Relaxed structures from a DFT study of an O vacancy near the interface of nitrided SiO2 on Si(001)

They can include metastable forms and reference structures, such as a clean host or a free molecule. Learned potentials proposed many of the starting structures, and made any amorphous part.

A reaction's end (H7N9O78Si169), relaxed in HSE06:
263
Lattice="12.1738 0 0 0 12.1738 0 0.1774 0.0424 29.7856" pbc="T T T"
O 0.737 5.746 0.16
O 4.873 9.831 0.186
O 7.216 2.583 0.339
Si 10.697 11.73 0.345
Si 1.612 0.292 0.383
Si 8.762 3.043 0.575
Si 4.022 5.371 0.578
Si 10.764 7.872 0.627
Si 6.364 10.363 0.625
Si 5.78 1.91 0.686
O 1.288 3.394 0.669
Si 3.423 9.27 0.728
Si 8.494 6.981 0.759
Si 0.072 6.327 1.58
Si 9.792 1.257 1.752
Si 1.41 2.198 1.775
Si 10.941 9.878 1.817
Si 4.854 3.658 1.924
Si 8.611 4.951 1.912
Si 3.752 7.284 1.889
Si 7.348 8.638 1.913
Si 6.099 0.03 2.019
Si 2.421 10.928 1.97
Si 11.641 1.834 3.119
Si 10.56 5.429 3.103
Si 1.838 6.749 3.138
Si 8.025 0.61 3.228
Si 6.735 4.316 3.216
Si 9.165 9.282 3.249
Si 0.597 10.296 3.25
Si 3.081 2.961 3.271
Si 5.556 7.912 3.251
Si 4.236 11.635 3.312
Si 9.856 7.321 4.44
Si 0.038 0.015 4.537
Si 7.377 2.466 4.544
Si 11.056 3.641 4.535
Si 2.429 4.877 4.497
Si 6.146 6.102 4.609
Si 1.25 8.501 4.592
Si 4.898 9.753 4.575
Si 3.701 1.236 4.705
Si 8.578 11.021 4.666
Si 9.206 3.073 5.895
Si 0.661 4.27 5.921
Si 4.269 5.482 5.887
Si 8.029 6.722 5.865
Si 11.597 7.906 5.914
Si 3.087 9.126 5.929
Si 6.725 10.371 5.944
Si 1.834 0.611 5.963
Si 5.577 1.851 5.96
Si 10.431 11.603 5.961
Si 6.148 0.013 7.312
Si 9.807 1.26 7.282
Si 1.257 2.461 7.297
Si 4.916 3.685 7.279
Si 8.604 4.91 7.254
Si 0.043 6.095 7.278
Si 3.691 7.295 7.279
Si 7.378 8.526 7.257
Si 11.014 9.736 7.276
Si 2.472 10.946 7.287
Si 7.996 0.615 8.638
Si 3.09 3.062 8.643
Si 6.759 4.318 8.607
Si 10.404 5.513 8.646
Si 1.868 6.698 8.645
Si 5.538 7.908 8.613
Si 9.187 9.139 8.637
Si 0.662 10.313 8.639
Si 4.304 11.57 8.636
Si 11.611 1.864 8.658
Si 7.387 2.474 9.933
Si 12.218 12.157 9.946
Si 3.685 1.222 9.975
Si 11.022 3.706 10.002
Si 2.502 4.893 10.019
Si 6.153 6.118 10.012
Si 9.79 7.329 10.026
Si 1.258 8.502 10.028
Si 4.905 9.727 9.981
Si 8.589 10.954 10.002
Si 5.548 1.87 11.247
Si 1.853 0.557 11.31
Si 9.187 3.101 11.323
Si 6.734 10.34 11.322
Si 10.437 11.549 11.341
Si 0.676 4.279 11.373
Si 4.328 5.533 11.387
Si 7.965 6.726 11.395
Si 11.61 7.916 11.409
Si 3.085 9.115 11.375
Si 6.105 0.042 12.576
Si 9.845 1.256 12.602
Si 1.277 2.383 12.636
Si 4.991 3.664 12.649
Si 8.567 4.884 12.748
Si 2.425 10.926 12.726
Si 12.229 6.083 12.77
Si 3.714 7.348 12.802
Si 7.334 8.555 12.751
Si 11.029 9.757 12.777
Si 7.963 0.681 13.827
Si 3.168 2.934 13.889
Si 4.289 11.615 13.948
Si 11.651 1.792 14.023
Si 6.735 4.29 14.118
Si 10.402 5.428 14.123
Si 1.878 6.674 14.149
Si 9.167 9.182 14.09
Si 5.531 8.012 14.192
Si 0.665 10.298 14.221
Si 2.497 4.656 15.228
Si 7.402 2.382 15.331
Si 8.557 11.154 15.272
Si 3.748 1.211 15.356
Si 9.77 7.299 15.392
Si 12.208 0.026 15.514
Si 11.023 3.555 15.457
Si 6.056 6.085 15.514
Si 4.995 10.005 15.457
Si 1.306 8.455 15.644
Si 5.756 1.296 16.581
Si 9.354 2.41 16.647
Si 1.857 0.926 16.733
Si 0.854 3.85 16.66
Si 4.047 5.528 16.683
Si 7.87 6.99 16.727
Si 6.659 11.26 16.651
Si 10.134 12.188 16.668
Si 3.318 9.113 16.822
H 3.077 6.621 16.893
Si 11.417 8.085 16.868
H 10.891 9.481 16.883
O 7.182 8.5 17.021
H 4.256 8.012 17.097
O 1.354 2.401 17.257
H 5.574 1.851 17.948
O 0.758 4.906 17.898
O 2.312 0.056 18.046
O 9.024 3.226 18.077
O 4.284 4.99 18.218
N 9.979 11.366 18.221
N 7.209 10.839 18.311
O 0.44 10.505 18.403
Si 7.049 9.143 18.52
N 3.058 9.627 18.479
Si 1.959 10.877 18.865
Si 8.413 6.719 19.011
O 5.612 8.831 19.144
Si 8.489 11.699 19.066
Si 11.194 7.49 19.218
Si 11.205 10.599 19.198
O 8.2 1.123 19.267
O 8.169 8.32 19.375
Si 8.382 2.726 19.482
Si 0.848 5.24 19.477
O 7.158 5.892 19.58
N 9.956 6.23 19.648
Si 4.076 8.771 19.597
Si 3.825 5.568 19.67
O 0.432 6.803 19.677
O 3.725 7.187 19.717
O 6.912 3.331 19.86
O 2.344 5.004 20.035
N 10.97 9.037 20.039
O 11.883 4.356 20.217
O 11.338 11.722 20.379
Si 6.549 4.762 20.547
O 1.962 11.078 20.464
O 8.763 11.176 20.579
Si 10.379 4.814 20.666
O 4.953 4.981 20.678
N 9.393 3.325 20.772
O 3.966 9.532 21.026
Si 10.082 11.696 21.4
Si 2.896 10.56 21.677
Si 10.718 9.038 21.774
O 7.325 4.988 21.953
O 9.821 0.922 22.058
O 10.528 5.344 22.21
O 9.406 8.219 22.236
Si 9.305 2.421 22.285
O 3.506 11.905 22.323
O 10.467 10.519 22.408
O 12.011 8.491 22.581
O 2.124 9.73 22.807
O 7.85 2.246 23.02
O 5.852 0.519 23.079
O 10.38 3.022 23.313
Si 7.039 5.651 23.397
Si 10.992 4.495 23.515
O 5.442 5.55 23.48
O 7.442 7.211 23.548
Si 4.326 0.302 23.574
O 0.422 4.438 23.627
Si 0.902 9.109 23.632
Si 8.734 8.185 23.72
Si 6.991 1.243 23.978
O 2.888 5.26 24.024
O 3.849 1.746 24.169
O 8.364 9.659 24.312
O 7.774 4.78 24.547
O 7.918 0.088 24.572
Si 4.367 5.436 24.647
H 9.673 7.566 24.649
O 1.368 7.901 24.595
O 0.329 10.265 24.587
Si 1.569 4.65 24.732
O 4.202 11.383 24.761
O 10.35 5.048 24.886
O 10.266 11.441 25.108
O 6.184 1.968 25.223
Si 8.71 11.002 25.166
Si 4.625 2.455 25.436
O 4.655 4.075 25.476
O 4.521 6.782 25.525
O 1.89 3.307 25.561
Si 8.969 4.644 25.637
Si 11.633 10.907 25.766
O 1.086 5.655 25.879
O 5.364 9.379 25.939
Si 0.864 7.225 25.973
Si 4.368 10.648 26.171
O 9.064 3.155 26.264
O 11.47 7.42 26.259
Si 5.251 7.85 26.498
O 0.323 12.04 26.515
O 2.982 10.003 26.725
O 8.338 10.781 26.722
O 8.709 5.656 26.846
N 3.78 2.052 26.907
O 6.717 7.34 26.86
O 11.235 9.864 26.924
Si 2.292 2.933 27.085
O 1.667 7.804 27.233
O 9.19 8.193 27.277
Si 10.787 8.39 27.348
O 4.84 11.75 27.275
O 10.801 1.515 27.499
Si 8.139 6.994 27.514
Si 9.395 2.282 27.597
O 1.159 2.008 27.724
Si 2.849 8.741 27.741
Si 12.236 0.848 27.776
H 7.27 1.362 27.784
O 4.263 7.937 27.779
N 8.233 1.063 27.859
Si 4.206 0.857 28.064
O 2.332 4.23 28.078
Si 8.438 11.565 28.135
O 11.316 8.079 28.826
O 9.524 3.319 28.852
O 9.86 11.351 28.906
O 2.945 0.437 28.992
O 5.34 1.489 29.028
O 7.961 6.756 29.086
O 7.304 10.871 29.056
H 5.102 5.614 29.202
O 2.56 9.191 29.251
N 0.209 0.12 29.361
Si 2.083 4.683 29.631

A reaction's end (H5N9O78Si169), relaxed in HSE06:
261
Lattice="12.1738 0 0 0 12.1738 0 0.1774 0.0424 29.7856" pbc="T T T"
O 0.732 5.754 0.161
O 4.876 9.833 0.187
O 7.215 2.588 0.336
Si 10.701 11.73 0.338
Si 1.611 0.297 0.371
Si 8.762 3.046 0.574
Si 4.017 5.376 0.579
Si 10.765 7.884 0.606
Si 6.369 10.362 0.624
Si 5.779 1.913 0.68
O 1.281 3.401 0.668
Si 8.493 6.993 0.74
Si 3.426 9.274 0.73
Si 0.066 6.341 1.577
Si 9.793 1.258 1.748
Si 1.407 2.201 1.771
Si 10.941 9.881 1.816
Si 4.853 3.661 1.92
Si 8.61 4.963 1.901
Si 3.751 7.288 1.894
Si 7.35 8.639 1.916
Si 6.101 0.034 2.014
Si 2.419 10.935 1.965
Si 11.639 1.838 3.119
Si 10.556 5.443 3.104
Si 1.833 6.757 3.14
Si 8.026 0.613 3.227
Si 6.737 4.322 3.211
Si 3.079 2.965 3.268
Si 5.556 7.915 3.255
Si 9.166 9.284 3.254
Si 0.596 10.302 3.252
Si 4.235 11.64 3.308
Si 0.033 0.021 4.542
Si 7.379 2.472 4.543
Si 11.055 3.649 4.534
Si 2.428 4.881 4.497
Si 9.855 7.328 4.456
Si 6.146 6.103 4.613
Si 1.248 8.508 4.599
Si 4.894 9.759 4.577
Si 3.699 1.241 4.703
Si 8.575 11.025 4.669
Si 9.207 3.078 5.899
Si 0.661 4.274 5.924
Si 4.268 5.485 5.891
Si 8.026 6.72 5.879
Si 11.599 7.919 5.931
Si 3.085 9.134 5.938
Si 6.718 10.379 5.947
Si 1.832 0.618 5.966
Si 5.575 1.857 5.959
Si 10.426 11.609 5.969
Si 6.142 0.022 7.317
Si 9.804 1.267 7.293
Si 1.256 2.466 7.306
Si 4.914 3.686 7.284
Si 8.599 4.904 7.272
Si 0.045 6.098 7.284
Si 3.69 7.299 7.284
Si 7.371 8.533 7.259
Si 11.018 9.754 7.298
Si 2.47 10.957 7.296
Si 7.986 0.629 8.646
Si 6.75 4.306 8.63
Si 5.537 7.912 8.621
Si 9.177 9.148 8.64
Si 4.299 11.581 8.648
Si 11.612 1.865 8.669
Si 3.092 3.065 8.654
Si 10.408 5.508 8.654
Si 1.868 6.704 8.653
Si 0.667 10.343 8.669
Si 0.067 0.019 9.998
Si 3.684 1.23 10.001
Si 7.361 2.462 9.976
Si 11.017 3.698 10.018
Si 2.503 4.897 10.026
Si 6.15 6.118 10.021
Si 9.782 7.33 10.015
Si 1.256 8.513 10.034
Si 4.902 9.735 9.985
Si 8.587 10.971 10.001
Si 5.524 1.847 11.317
Si 9.176 3.095 11.342
Si 6.736 10.353 11.319
Si 10.431 11.563 11.348
Si 1.879 0.613 11.387
Si 0.678 4.275 11.378
Si 4.325 5.538 11.4
Si 7.974 6.709 11.397
Si 11.591 7.932 11.395
Si 3.083 9.128 11.382
Si 9.836 1.256 12.625
Si 6.078 12.168 12.647
Si 1.327 2.46 12.741
Si 4.983 3.68 12.688
Si 12.191 6.083 12.726
Si 7.358 8.561 12.713
Si 8.559 4.871 12.776
Si 3.705 7.357 12.807
Si 11.016 9.767 12.774
Si 2.427 10.932 12.753
Si 7.956 0.662 13.857
Si 11.654 1.804 14.036
Si 3.205 3.094 14.06
Si 10.414 5.404 14.126
Si 1.801 6.718 14.095
Si 5.581 7.999 14.143
Si 9.164 9.177 14.089
Si 4.268 11.529 14.056
Si 6.728 4.273 14.157
Si 0.64 10.323 14.217
Si 8.52 11.121 15.299
Si 3.77 1.221 15.368
Si 7.405 2.359 15.368
Si 2.541 4.922 15.399
Si 9.783 7.281 15.367
Si 12.195 0.036 15.517
Si 11.067 3.553 15.488
Si 6.092 6.123 15.504
Si 1.225 8.458 15.601
Si 4.95 9.821 15.563
Si 5.761 1.249 16.621
Si 1.886 0.881 16.717
Si 9.378 2.398 16.661
Si 0.914 3.849 16.712
Si 4.045 6.221 16.719
Si 7.914 6.976 16.71
Si 6.613 11.187 16.693
Si 10.118 12.162 16.677
Si 3.268 8.642 16.82
Si 11.387 8.057 16.866
H 10.831 9.439 16.901
O 7.254 8.493 17.018
O 1.432 2.377 17.258
O 2.364 12.056 17.937
H 5.575 1.801 17.989
O 0.731 4.834 17.991
O 9.042 3.195 18.098
O 4.139 5.543 18.213
N 9.977 11.324 18.225
N 3.03 9.36 18.448
O 0.433 10.416 18.361
N 7.192 10.786 18.359
Si 7.051 9.084 18.528
Si 1.986 10.709 18.765
Si 8.419 6.667 19
O 5.581 8.685 19.044
Si 8.491 11.651 19.081
Si 11.189 7.454 19.223
Si 11.216 10.554 19.185
O 8.215 1.078 19.27
O 8.143 8.254 19.409
Si 8.395 2.68 19.493
O 7.167 5.808 19.524
Si 0.843 5.215 19.552
N 9.957 6.189 19.658
O 0.428 6.783 19.699
Si 4.105 8.758 19.677
Si 3.792 5.686 19.783
O 6.914 3.262 19.863
N 10.969 9.003 20.036
O 2.346 5.016 20.101
O 3.723 7.258 20.156
O 11.891 4.344 20.319
O 2.002 11.006 20.355
O 11.367 11.683 20.361
Si 6.547 4.706 20.513
O 4.947 4.9 20.6
O 8.786 11.145 20.596
Si 10.365 4.79 20.701
N 9.394 3.292 20.787
O 4.115 9.723 20.981
Si 10.117 11.669 21.394
Si 2.922 10.616 21.624
Si 10.747 9.014 21.773
O 7.308 4.965 21.921
O 9.863 0.897 22.055
O 10.473 5.327 22.247
O 9.442 8.193 22.245
Si 9.318 2.384 22.297
O 3.424 11.991 22.303
O 10.502 10.497 22.405
O 12.053 8.482 22.57
O 2.166 9.727 22.73
O 7.857 2.198 23.015
O 5.816 0.516 23.071
O 10.38 2.997 23.333
Si 7.038 5.635 23.365
Si 10.978 4.478 23.536
O 5.44 5.542 23.453
O 7.446 7.194 23.509
Si 4.28 0.338 23.557
O 0.411 4.444 23.625
Si 0.95 9.134 23.596
Si 8.744 8.155 23.714
Si 6.972 1.215 23.971
O 2.896 5.249 23.999
O 3.837 1.786 24.163
O 8.38 9.63 24.309
O 7.777 4.766 24.516
O 0.366 10.304 24.536
O 7.886 0.046 24.562
Si 4.372 5.441 24.628
O 1.417 7.948 24.589
Si 1.573 4.657 24.716
H 9.657 7.517 24.656
O 4.14 11.407 24.734
O 10.349 5.021 24.916
O 10.267 11.434 25.074
O 6.177 1.959 25.213
Si 8.714 10.981 25.154
Si 4.626 2.471 25.432
O 4.668 4.091 25.474
O 4.53 6.795 25.495
O 1.883 3.32 25.558
Si 8.947 4.632 25.636
Si 11.648 10.916 25.722
O 1.118 5.683 25.852
O 5.339 9.404 25.89
Si 0.892 7.25 25.951
Si 4.343 10.67 26.141
O 11.494 7.427 26.231
O 9.03 3.145 26.268
Si 5.252 7.877 26.461
O 0.319 12.053 26.488
O 2.97 10.025 26.723
O 8.357 10.77 26.715
O 8.666 5.651 26.835
O 6.725 7.389 26.824
N 3.779 2.07 26.903
O 11.256 9.864 26.876
Si 2.286 2.943 27.081
O 1.677 7.816 27.228
O 9.211 8.184 27.245
O 4.835 11.769 27.243
Si 10.806 8.395 27.319
O 10.795 1.514 27.485
Si 8.134 7.011 27.491
Si 9.385 2.274 27.596
O 1.155 2.01 27.713
Si 2.857 8.757 27.734
Si 12.232 0.849 27.759
H 7.266 1.345 27.804
O 4.274 7.961 27.75
N 8.232 1.05 27.865
Si 4.206 0.867 28.052
O 2.32 4.237 28.077
Si 8.445 11.552 28.131
O 9.523 3.314 28.849
O 11.324 8.103 28.806
O 9.869 11.339 28.899
O 2.947 0.442 28.982
O 5.344 1.488 29.019
O 7.311 10.855 29.049
O 7.951 6.789 29.065
H 5.095 5.624 29.201
O 2.571 9.192 29.247
N 0.21 0.12 29.346
Si 2.076 4.689 29.631
